Relaxed structures from a DFT study of these cases:
- a parallel bilayer of H-MoTe2 in AbA BcB stacking; at +1% biaxial strain, sites lettered from the bottom, anions in capitals
- a parallel bilayer of H-MoTe2 midway between AbA BcB and AbA CaC stacking; at +1% biaxial strain, sites lettered from the bottom, anions in capitals
- a parallel bilayer of H-MoTe2 in AbA AbA stacking; at +1% biaxial strain, sites lettered from the bottom, anions in capitals
- a parallel bilayer of H-MoTe2 sliding from AbA BcB to AbA CaC stacking; at +1% biaxial strain, sites lettered from the bottom, anions in capitals
- a parallel bilayer of H-MoTe2 with its upper layer shifted 1/6 of the cell's long diagonal from AbA AbA stacking; at +1% biaxial strain, sites lettered from the bottom, anions in capitals
- a parallel bilayer of H-MoTe2 with its upper layer shifted 5/12 of the cell's long diagonal from AbA AbA stacking; at +1% biaxial strain, sites lettered from the bottom, anions in capitals

They can include metastable forms, forms that only their symmetry keeps from distorting, and reference structures, such as a clean host or a free molecule. Many lattices were held, and may come from another functional.

A free-standing sheet (1 Mo and 2 Te atoms), relaxed in r2SCAN+rVV10:
3
Lattice="3.0931 -1.7858 0 3.0931 1.7858 0 0 0 18" pbc="T T F"
Te 0 0 7.215
Mo 2.062 0 9
Te 0 0 10.785

A free-standing sheet (2 Mo and 4 Te atoms), relaxed in r2SCAN+rVV10:
6
Lattice="3.0931 -1.7858 0 3.0931 1.7858 0 0 0 25" pbc="T T F"
Te 0 0 6.794
Mo 2.062 0 8.579
Te 0 0 10.366
Te 0 0 14.634
Mo 2.062 0 16.421
Te 0 0 18.206

A free-standing sheet (2 Mo and 4 Te atoms), relaxed in r2SCAN+rVV10 with the layers' lateral shift held:
6
Lattice="3.0931 -1.7858 0 3.0931 1.7858 0 0 0 25" pbc="T T F"
Te 0.004 0 6.942
Mo 2.062 0 8.726
Te 6.182 0 10.513
Te 1.035 0 14.487
Mo 3.093 0 16.273
Te 1.027 0 18.058

A free-standing sheet (2 Mo and 4 Te atoms), relaxed in r2SCAN+rVV10:
6
Lattice="3.0931 -1.7858 0 3.0931 1.7858 0 0 0 25" pbc="T T F"
Te 0 0 7.159
Mo 2.062 0 8.943
Te 0 0 10.73
Te 2.062 0 14.271
Mo 4.124 0 16.056
Te 2.062 0 17.841

A free-standing sheet (2 Mo and 4 Te atoms), relaxed in r2SCAN+rVV10 with the layers' lateral shift held:
6
Lattice="3.0931 -1.7858 0 3.0931 1.7858 0 0 0 25" pbc="T T F"
Te 6.184 0 7.116
Mo 2.062 0 8.901
Te 0.002 0 10.688
Te 2.576 0 14.313
Mo 4.64 0 16.099
Te 2.579 0 17.884

A free-standing sheet (2 Mo and 4 Te atoms), relaxed in r2SCAN+rVV10 with the layers' lateral shift held:
6
Lattice="3.0931 -1.7858 0 3.0931 1.7858 0 0 0 25" pbc="T T F"
Te 0 0 7.088
Mo 2.062 0 8.873
Te 0 0 10.659
Te 3.093 0 14.341
Mo 5.155 0 16.127
Te 3.093 0 17.912

A free-standing sheet (1 Mo and 2 Te atoms), relaxed in r2SCAN+rVV10:
3
Lattice="3.0714 -1.7858 0 3.0714 1.7858 0 0 0 18" pbc="T T F"
Te 6.142 0 7.21
Mo 2.05 0 9
Te 6.142 0 10.79

A free-standing sheet (1 Mo and 2 Te atoms), relaxed in r2SCAN+rVV10:
3
Lattice="3.1147 -1.7858 0 3.1147 1.7858 0 0 0 18" pbc="T T F"
Te 0.001 0 7.219
Mo 2.075 0 9
Te 0.001 0 10.781

A free-standing sheet (1 Mo and 2 Te atoms), relaxed in rev-vdW-DF2:
3
Lattice="3.0814 -1.779 0 3.0814 1.779 0 0 0 18" pbc="T T F"
Te 0 0 7.197
Mo 2.054 0 9
Te 0 0 10.803

A free-standing sheet (2 Mo and 4 Te atoms), relaxed in rev-vdW-DF2:
6
Lattice="3.0814 -1.779 0 3.0814 1.779 0 0 0 25" pbc="T T F"
Te 0 0 6.808
Mo 2.054 0 8.61
Te 0 0 10.415
Te 0 0 14.585
Mo 2.054 0 16.39
Te 0 0 18.192

A free-standing sheet (2 Mo and 4 Te atoms), relaxed in rev-vdW-DF2 with the layers' lateral shift held:
6
Lattice="3.0814 -1.779 0 3.0814 1.779 0 0 0 25" pbc="T T F"
Te 0.004 0 6.956
Mo 2.055 0 8.758
Te 6.158 0 10.563
Te 1.032 0 14.437
Mo 3.081 0 16.242
Te 1.023 0 18.044

A free-standing sheet (2 Mo and 4 Te atoms), relaxed in rev-vdW-DF2:
6
Lattice="3.0814 -1.779 0 3.0814 1.779 0 0 0 25" pbc="T T F"
Te 0 0 7.187
Mo 2.054 0 8.989
Te 0 0 10.795
Te 2.054 0 14.206
Mo 4.109 0 16.01
Te 2.054 0 17.813

A free-standing sheet (2 Mo and 4 Te atoms), relaxed in rev-vdW-DF2 with the layers' lateral shift held:
6
Lattice="3.0814 -1.779 0 3.0814 1.779 0 0 0 25" pbc="T T F"
Te 6.16 0 7.143
Mo 2.054 0 8.945
Te 0.003 0 10.75
Te 2.566 0 14.25
Mo 4.622 0 16.055
Te 2.57 0 17.857

A free-standing sheet (2 Mo and 4 Te atoms), relaxed in rev-vdW-DF2 with the layers' lateral shift held:
6
Lattice="3.0814 -1.779 0 3.0814 1.779 0 0 0 25" pbc="T T F"
Te -0.001 0 7.109
Mo 2.054 0 8.911
Te 0 0 10.717
Te 3.082 0 14.283
Mo 5.136 0 16.089
Te 3.081 0 17.891

A free-standing sheet (1 Mo and 2 Te atoms), relaxed in rev-vdW-DF2:
3
Lattice="3.0598 -1.779 0 3.0598 1.779 0 0 0 18" pbc="T T F"
Te 6.119 0 7.193
Mo 2.042 0 9
Te 6.119 0 10.807

A free-standing sheet (1 Mo and 2 Te atoms), relaxed in rev-vdW-DF2:
3
Lattice="3.103 -1.779 0 3.103 1.779 0 0 0 18" pbc="T T F"
Te 0.001 0 7.202
Mo 2.066 0 9
Te 0.001 0 10.798

A free-standing sheet (1 Mo and 2 Te atoms), relaxed in optB86b-vdW:
3
Lattice="3.0775 -1.7768 0 3.0775 1.7768 0 0 0 18" pbc="T T F"
Te 0 0 7.197
Mo 2.052 0 9
Te 0 0 10.803

A free-standing sheet (2 Mo and 4 Te atoms), relaxed in optB86b-vdW:
6
Lattice="3.0775 -1.7768 0 3.0775 1.7768 0 0 0 25" pbc="T T F"
Te 0 0 6.806
Mo 2.052 0 8.609
Te 0 0 10.415
Te 0 0 14.585
Mo 2.052 0 16.391
Te 0 0 18.194

A free-standing sheet (2 Mo and 4 Te atoms), relaxed in optB86b-vdW with the layers' lateral shift held:
6
Lattice="3.0775 -1.7768 0 3.0775 1.7768 0 0 0 25" pbc="T T F"
Te 0.004 0 6.952
Mo 2.052 0 8.755
Te 6.15 0 10.561
Te 1.03 0 14.439
Mo 3.077 0 16.245
Te 1.022 0 18.048

A free-standing sheet (2 Mo and 4 Te atoms), relaxed in optB86b-vdW:
6
Lattice="3.0775 -1.7768 0 3.0775 1.7768 0 0 0 25" pbc="T T F"
Te 0 0 7.183
Mo 2.052 0 8.985
Te 0 0 10.792
Te 2.052 0 14.209
Mo 4.103 0 16.014
Te 2.052 0 17.818

A free-standing sheet (2 Mo and 4 Te atoms), relaxed in optB86b-vdW with the layers' lateral shift held:
6
Lattice="3.0775 -1.7768 0 3.0775 1.7768 0 0 0 25" pbc="T T F"
Te 6.152 0 7.139
Mo 2.052 0 8.941
Te 0.003 0 10.747
Te 2.562 0 14.253
Mo 4.617 0 16.058
Te 2.566 0 17.862

A free-standing sheet (2 Mo and 4 Te atoms), relaxed in optB86b-vdW with the layers' lateral shift held:
6
Lattice="3.0775 -1.7768 0 3.0775 1.7768 0 0 0 25" pbc="T T F"
Te -0.001 0 7.105
Mo 2.052 0 8.908
Te 0 0 10.713
Te 3.078 0 14.287
Mo 5.129 0 16.092
Te 3.077 0 17.895

A free-standing sheet (1 Mo and 2 Te atoms), relaxed in optB86b-vdW:
3
Lattice="3.056 -1.7768 0 3.056 1.7768 0 0 0 18" pbc="T T F"
Te 6.111 0 7.192
Mo 2.04 0 9
Te 6.111 0 10.808

A free-standing sheet (1 Mo and 2 Te atoms), relaxed in optB86b-vdW:
3
Lattice="3.099 -1.7768 0 3.099 1.7768 0 0 0 18" pbc="T T F"
Te 0.001 0 7.201
Mo 2.064 0 9
Te 0.001 0 10.799

A free-standing sheet (1 Mo and 2 Te atoms), relaxed in LDA:
3
Lattice="3.0305 -1.7497 0 3.0305 1.7497 0 0 0 18" pbc="T T F"
Te 0 0 7.213
Mo 2.02 0 9
Te 0 0 10.787

A free-standing sheet (2 Mo and 4 Te atoms), relaxed in LDA:
6
Lattice="3.0305 -1.7497 0 3.0305 1.7497 0 0 0 25" pbc="T T F"
Te 0 0 6.828
Mo 2.02 0 8.615
Te 0 0 10.404
Te 0 0 14.596
Mo 2.02 0 16.385
Te 0 0 18.172

A free-standing sheet (2 Mo and 4 Te atoms), relaxed in LDA with the layers' lateral shift held:
6
Lattice="3.0305 -1.7497 0 3.0305 1.7497 0 0 0 25" pbc="T T F"
Te 0.004 0 6.997
Mo 2.021 0 8.784
Te 6.057 0 10.573
Te 1.014 0 14.427
Mo 3.03 0 16.216
Te 1.007 0 18.003

A free-standing sheet (2 Mo and 4 Te atoms), relaxed in LDA:
6
Lattice="3.0305 -1.7497 0 3.0305 1.7497 0 0 0 25" pbc="T T F"
Te 0 0 7.275
Mo 2.02 0 9.06
Te 0 0 10.852
Te 2.02 0 14.15
Mo 4.041 0 15.938
Te 2.02 0 17.726

A free-standing sheet (2 Mo and 4 Te atoms), relaxed in LDA with the layers' lateral shift held:
6
Lattice="3.0305 -1.7497 0 3.0305 1.7497 0 0 0 25" pbc="T T F"
Te 6.058 0 7.223
Mo 2.02 0 9.009
Te 0.003 0 10.8
Te 2.523 0 14.201
Mo 4.546 0 15.99
Te 2.527 0 17.777

A free-standing sheet (2 Mo and 4 Te atoms), relaxed in LDA with the layers' lateral shift held:
6
Lattice="3.0305 -1.7497 0 3.0305 1.7497 0 0 0 25" pbc="T T F"
Te 6.06 0 7.179
Mo 2.02 0 8.966
Te 0.001 0 10.756
Te 3.031 0 14.244
Mo 5.051 0 16.034
Te 3.03 0 17.821

A free-standing sheet (1 Mo and 2 Te atoms), relaxed in LDA:
3
Lattice="3.0093 -1.7497 0 3.0093 1.7497 0 0 0 18" pbc="T T F"
Te 6.018 0 7.208
Mo 2.008 0 9
Te 6.018 0 10.792

A free-standing sheet (1 Mo and 2 Te atoms), relaxed in LDA:
3
Lattice="3.0518 -1.7497 0 3.0518 1.7497 0 0 0 18" pbc="T T F"
Te 0.001 0 7.218
Mo 2.032 0 9
Te 0.001 0 10.782

A free-standing sheet (2 Mo and 4 Te atoms), relaxed in r2SCAN+rVV10 with the layers' lateral shift held:
6
Lattice="3.0931 -1.7858 0 3.0931 1.7858 0 0 0 25" pbc="T T F"
Te 3.093 1.781 7.024
Mo 2.062 -0.001 8.809
Te 3.093 -1.78 10.596
Te 3.093 0.441 14.404
Mo 5.155 0.447 16.191
Te 3.093 0.451 17.976
